Relaxed structures: P63/mmc Mg(0001) on P-6m2 NbN(10-10)

15 cells of Mg(0001) on 15 of NbN(10-10), with [11-20] along [1-211]; the film is strained by +0.7% and −1.6% in the plane and +0.3% along its normal. The learned potential PET-MAD placed the film on the substrate, for up to three pairs of terminations. DFT then relaxed up to 6 Å on each side of the interface, with the rest of the substrate held and the rest of the film rigid, and the same atoms of each slab alone.

The interface (Mg75N75Nb75), relaxed in r2SCAN+rVV10:
225
Lattice="2.8728 8.8442 0 -14.3638 0 0 0 0 38.4" pbc="T T F"
Nb -11.491 2.946 7.602
Nb -8.619 2.946 7.602
Nb -5.746 2.946 7.602
Nb -2.873 2.946 7.602
Nb 0 2.946 7.602
Nb -11.491 5.895 7.602
Nb -8.619 5.895 7.602
Nb -5.746 5.895 7.602
Nb -2.873 5.895 7.602
Nb 0 5.895 7.602
Nb -8.619 8.843 7.602
Nb -5.746 8.843 7.602
Nb -2.873 8.843 7.602
Nb 0 8.843 7.602
Nb 2.872 8.843 7.602
N -12.93 1.471 8.444
N -10.057 1.471 8.444
N -7.184 1.471 8.444
N -4.311 1.471 8.444
N -1.439 1.471 8.444
N -10.057 4.419 8.444
N -7.184 4.419 8.444
N -4.311 4.419 8.444
N -1.439 4.419 8.444
N 1.434 4.419 8.444
N -10.057 7.367 8.444
N -7.184 7.367 8.444
N -4.311 7.367 8.444
N -1.439 7.367 8.444
N 1.434 7.367 8.444
Nb -11.492 1.473 10.128
Nb -8.619 1.473 10.128
Nb -5.747 1.473 10.128
Nb -2.874 1.473 10.128
Nb -0.001 1.473 10.128
Nb -11.492 4.421 10.128
Nb -8.619 4.421 10.128
Nb -5.747 4.421 10.128
Nb -2.874 4.421 10.128
Nb -0.001 4.421 10.128
Nb -11.492 7.369 10.128
Nb -8.619 7.369 10.128
Nb -5.747 7.369 10.128
Nb -2.874 7.369 10.128
Nb -0.001 7.369 10.128
N -12.93 2.947 10.989
N -10.057 2.947 10.989
N -7.185 2.947 10.989
N -4.312 2.947 10.989
N -1.439 2.947 10.989
N -10.057 5.895 10.989
N -7.185 5.895 10.989
N -4.312 5.895 10.989
N -1.439 5.895 10.989
N 1.434 5.895 10.989
N -10.057 8.843 10.989
N -7.185 8.843 10.989
N -4.312 8.843 10.989
N -1.439 8.843 10.989
N 1.434 8.843 10.989
Nb -11.491 0 12.693
Nb -8.618 0 12.693
Nb -5.746 0 12.693
Nb -2.873 0 12.693
Nb 0 0 12.693
Nb -11.491 2.948 12.693
Nb -8.618 2.948 12.693
Nb -5.745 2.948 12.693
Nb -2.873 2.948 12.693
Nb 0 2.948 12.693
Nb -11.491 5.896 12.693
Nb -8.618 5.896 12.693
Nb -5.745 5.896 12.693
Nb -2.873 5.896 12.693
Nb 0 5.896 12.693
N -12.927 1.474 13.544
N -10.055 1.474 13.544
N -7.182 1.474 13.544
N -4.309 1.474 13.544
N -1.436 1.474 13.544
N -10.055 4.422 13.544
N -7.182 4.422 13.544
N -4.309 4.422 13.544
N -1.436 4.422 13.544
N 1.436 4.422 13.544
N -10.055 7.37 13.544
N -7.182 7.37 13.544
N -4.309 7.37 13.544
N -1.436 7.37 13.544
N 1.436 7.37 13.544
Nb -11.492 1.472 15.246
Nb -8.62 1.47 15.244
Nb -5.747 1.471 15.242
Nb -2.873 1.472 15.242
Nb 0 1.473 15.245
Nb -11.491 4.426 15.246
Nb -8.619 4.424 15.245
Nb -5.746 4.423 15.242
Nb -2.872 4.424 15.241
Nb 0.001 4.426 15.244
Nb -5.747 7.369 15.25
Nb -2.873 7.37 15.248
Nb -11.491 7.371 15.253
Nb -8.619 7.37 15.253
Nb 0 7.371 15.25
N -12.927 2.949 16.095
N -10.056 2.948 16.094
N -7.184 2.947 16.09
N -4.31 2.947 16.088
N -1.436 2.948 16.09
N -10.054 5.903 16.11
N -7.181 5.902 16.105
N -4.308 5.902 16.102
N -1.435 5.903 16.104
N 1.439 5.903 16.108
N -10.057 8.839 16.109
N -7.186 8.837 16.107
N -4.312 8.837 16.104
N -1.439 8.838 16.103
N 1.435 8.839 16.105
Nb -11.497 0.011 17.812
Nb -8.626 0.012 17.805
Nb -5.751 0.012 17.799
Nb -2.875 0.015 17.802
Nb -0.002 0.015 17.809
Nb -11.491 2.949 17.795
Nb -8.623 2.947 17.791
Nb -5.749 2.945 17.785
Nb -2.873 2.949 17.785
Nb 0.002 2.95 17.79
Nb -11.486 5.887 17.813
Nb -8.617 5.883 17.81
Nb -5.747 5.88 17.801
Nb -2.871 5.882 17.798
Nb 0.006 5.885 17.805
N -12.938 1.486 18.492
N -10.066 1.476 18.486
N -7.192 1.472 18.471
N -4.319 1.478 18.471
N -1.446 1.486 18.477
N -12.917 4.424 18.488
N -10.047 4.415 18.492
N -7.177 4.408 18.475
N -4.303 4.413 18.468
N -1.428 4.422 18.469
N -7.185 7.358 18.645
N -4.31 7.36 18.636
N -1.438 7.376 18.636
N 1.437 7.385 18.645
N -10.055 7.375 18.653
Mg -5.724 7.338 20.383
Mg -11.513 7.41 20.421
Mg -8.599 7.363 20.413
Mg -2.881 7.356 20.389
Mg -0.035 7.391 20.394
Mg -13.167 1.432 20.548
Mg -10.243 1.368 20.544
Mg -7.371 1.376 20.52
Mg -4.539 1.418 20.521
Mg -1.697 1.448 20.523
Mg -6.942 4.422 20.517
Mg -4.106 4.436 20.52
Mg -9.819 4.514 20.545
Mg -1.26 4.496 20.523
Mg -12.737 4.565 20.548
Mg -3.617 0.162 23.014
Mg -8.833 2.287 23.03
Mg -5.811 2.777 22.971
Mg -2.777 3.132 22.977
Mg 0.251 3.636 23.043
Mg -4.947 5.756 23.011
Mg -1.844 6.121 23.01
Mg 1.251 6.623 23.035
Mg -6.942 8.144 23.026
Mg -3.849 8.636 23.007
Mg -0.563 0.695 23.077
Mg -8.003 5.231 23.079
Mg -10.028 7.375 23.095
Mg -11.87 1.483 23.153
Mg -11.064 4.417 23.162
Mg -8.449 0.305 25.628
Mg -5.385 0.894 25.628
Mg -2.321 1.484 25.628
Mg -13.62 2.074 25.628
Mg -10.556 2.663 25.628
Mg -7.492 3.253 25.628
Mg -4.428 3.842 25.628
Mg -1.363 4.432 25.628
Mg -12.663 5.021 25.628
Mg -9.598 5.611 25.628
Mg -6.534 6.201 25.628
Mg -3.47 6.79 25.628
Mg -0.406 7.38 25.628
Mg -11.705 7.97 25.628
Mg -8.641 8.559 25.628
Mg -3.691 0.288 28.23
Mg -0.626 0.878 28.23
Mg -11.926 1.468 28.23
Mg -8.861 2.057 28.23
Mg -5.797 2.647 28.23
Mg -2.733 3.236 28.23
Mg 0.331 3.826 28.23
Mg -10.968 4.416 28.23
Mg -7.904 5.005 28.23
Mg -4.84 5.595 28.23
Mg -1.775 6.185 28.23
Mg 1.289 6.774 28.23
Mg -10.011 7.364 28.23
Mg -6.946 7.953 28.23
Mg -3.882 8.543 28.23
Mg -8.451 0.304 30.853
Mg -5.387 0.893 30.853
Mg -2.322 1.483 30.853
Mg -13.622 2.072 30.853
Mg -10.558 2.662 30.853
Mg -7.493 3.252 30.853
Mg -4.429 3.841 30.853
Mg -1.365 4.431 30.853
Mg -12.664 5.021 30.853
Mg -9.6 5.61 30.853
Mg -6.536 6.2 30.853
Mg -3.471 6.789 30.853
Mg -0.407 7.379 30.853
Mg -11.707 7.968 30.853
Mg -8.643 8.558 30.853

The strained slab of P63/mmc Mg(0001) alone (Mg75), relaxed in r2SCAN+rVV10:
75
Lattice="2.8728 8.8442 0 -14.3638 0 0 0 0 24" pbc="T T F"
Mg -8.457 0.312 6.78
Mg -5.392 0.901 6.78
Mg -2.328 1.491 6.776
Mg -13.632 2.08 6.777
Mg -10.566 2.667 6.778
Mg -7.499 3.26 6.778
Mg -4.435 3.849 6.779
Mg -1.373 4.439 6.779
Mg -12.673 5.027 6.777
Mg -9.606 5.615 6.787
Mg -6.543 6.207 6.78
Mg -3.479 6.798 6.78
Mg -0.414 7.387 6.778
Mg -11.714 7.975 6.783
Mg -8.65 8.565 6.779
Mg -3.703 0.294 9.402
Mg -0.64 0.884 9.404
Mg -11.941 1.478 9.401
Mg -8.874 2.067 9.402
Mg -5.809 2.654 9.402
Mg -2.745 3.243 9.403
Mg 0.318 3.834 9.402
Mg -10.98 4.426 9.402
Mg -7.915 5.015 9.406
Mg -4.852 5.602 9.402
Mg -1.787 6.192 9.402
Mg 1.277 6.781 9.403
Mg -10.021 7.372 9.405
Mg -6.957 7.962 9.403
Mg -3.895 8.551 9.403
Mg -8.451 0.315 11.999
Mg -5.387 0.904 11.999
Mg -2.323 1.494 11.999
Mg -13.622 2.084 11.999
Mg -10.558 2.673 11.999
Mg -7.494 3.263 11.999
Mg -4.429 3.852 11.999
Mg -1.365 4.442 11.999
Mg -12.664 5.032 11.999
Mg -9.6 5.621 11.999
Mg -6.536 6.211 11.999
Mg -3.472 6.801 11.999
Mg -0.407 7.39 11.999
Mg -11.707 7.98 11.999
Mg -8.643 8.569 11.999
Mg -3.692 0.299 14.601
Mg -0.628 0.888 14.601
Mg -11.928 1.478 14.601
Mg -8.863 2.067 14.601
Mg -5.799 2.657 14.601
Mg -2.735 3.247 14.601
Mg 0.33 3.836 14.601
Mg -10.97 4.426 14.601
Mg -7.906 5.016 14.601
Mg -4.841 5.605 14.601
Mg -1.777 6.195 14.601
Mg 1.287 6.784 14.601
Mg -10.012 7.374 14.601
Mg -6.948 7.963 14.601
Mg -3.884 8.553 14.601
Mg -8.453 0.314 17.224
Mg -5.388 0.903 17.224
Mg -2.324 1.493 17.224
Mg -13.624 2.083 17.224
Mg -10.559 2.672 17.224
Mg -7.495 3.262 17.224
Mg -4.431 3.851 17.224
Mg -1.367 4.441 17.224
Mg -12.666 5.031 17.224
Mg -9.602 5.62 17.224
Mg -6.538 6.21 17.224
Mg -3.473 6.799 17.224
Mg -0.409 7.389 17.224
Mg -11.709 7.979 17.224
Mg -8.644 8.568 17.224
